Relaxed structures: InAs0.75Sb0.25/In0.75Ga0.25As on InAs(001)

Each layer is strained to the substrate's lattice, and an alloy is one quasirandom cell.

A superlattice of the two layers (As42Ga5In43Sb6), relaxed in r2SCAN:
96
Lattice="8.6069 0 0 0 8.6069 0 0 0 36.5276" pbc="T T T"
In 8.605 0.023 0.808
In 0.078 4.28 0.759
In 4.222 4.307 0.809
In 4.311 8.601 0.892
As 2.125 0.021 2.361
As 6.489 0.027 2.404
As 2.129 4.275 2.375
Sb 6.476 4.288 2.42
In 2.076 6.456 3.836
In 2.146 2.142 3.933
In 6.57 6.555 3.998
In 6.463 2.065 4.083
As 0.057 2.136 5.542
As 4.251 2.132 5.532
As 0.078 6.468 5.538
Sb 4.265 6.465 5.528
In 4.216 4.21 7.142
In 0.091 4.301 7.061
In 0.106 8.606 7.078
In 4.199 0.084 7.161
As 2.13 0.01 8.734
Sb 6.476 0.011 8.734
As 2.131 4.29 8.734
Sb 6.478 4.289 8.744
In 2.141 2.135 10.268
In 2.152 6.469 10.255
In 6.469 2.145 10.482
In 6.457 6.459 10.464
As 0.069 2.118 11.885
As 4.241 2.13 11.881
As 0.065 6.49 11.892
As 4.24 6.481 11.883
In 0.113 4.29 13.333
In 4.191 4.306 13.362
In 0.033 0.019 13.471
In 4.276 0.003 13.459
Sb 6.471 4.29 14.933
As 2.158 0.025 15.028
As 6.454 0.038 14.975
As 2.135 4.282 14.981
In 2.087 6.44 16.475
In 6.54 6.54 16.532
In 6.437 2.097 16.631
In 2.167 2.173 16.571
As 0.016 2.133 18.099
Sb 4.296 6.378 18.146
As 0.025 6.475 18.096
As 4.286 2.243 18.169
In 0.029 0.001 19.641
Ga 4.304 4.225 19.65
In 8.606 4.301 19.6
In 4.28 0.086 19.671
As 6.355 4.282 21.042
As 6.454 0.009 21.127
As 2.252 4.292 21.054
As 2.156 0 21.187
In 2.198 2.18 22.634
In 6.411 2.165 22.617
In 2.22 6.419 22.648
In 6.391 6.431 22.591
As 8.602 2.163 24.048
As 8.584 6.441 24.048
As 4.309 2.152 24.217
As 4.334 6.45 24.253
In 8.577 0.01 25.546
In 8.577 4.293 25.546
Ga 4.318 0.018 25.562
Ga 4.321 4.281 25.554
As 2.248 4.304 26.891
As 2.255 8.603 26.923
As 6.336 0.096 27.012
As 6.348 4.212 26.98
In 2.202 2.168 28.413
Ga 6.378 2.178 28.407
In 2.218 6.435 28.419
In 6.391 6.438 28.416
As 8.493 2.157 29.734
As 8.605 6.452 29.829
As 4.396 2.249 29.914
As 4.308 6.355 30.007
In 8.569 0.027 31.293
In 8.586 4.278 31.31
In 4.336 0.019 31.356
Ga 4.325 4.284 31.363
As 2.242 4.281 32.732
As 2.135 0.017 32.775
As 6.366 4.302 32.779
As 6.468 8.603 32.87
In 2.183 2.148 34.291
In 6.428 2.174 34.333
In 6.442 6.427 34.346
In 2.168 6.455 34.263
As 0.018 2.149 35.777
As 0.027 6.455 35.812
As 4.278 6.474 35.847
As 4.289 2.13 35.864
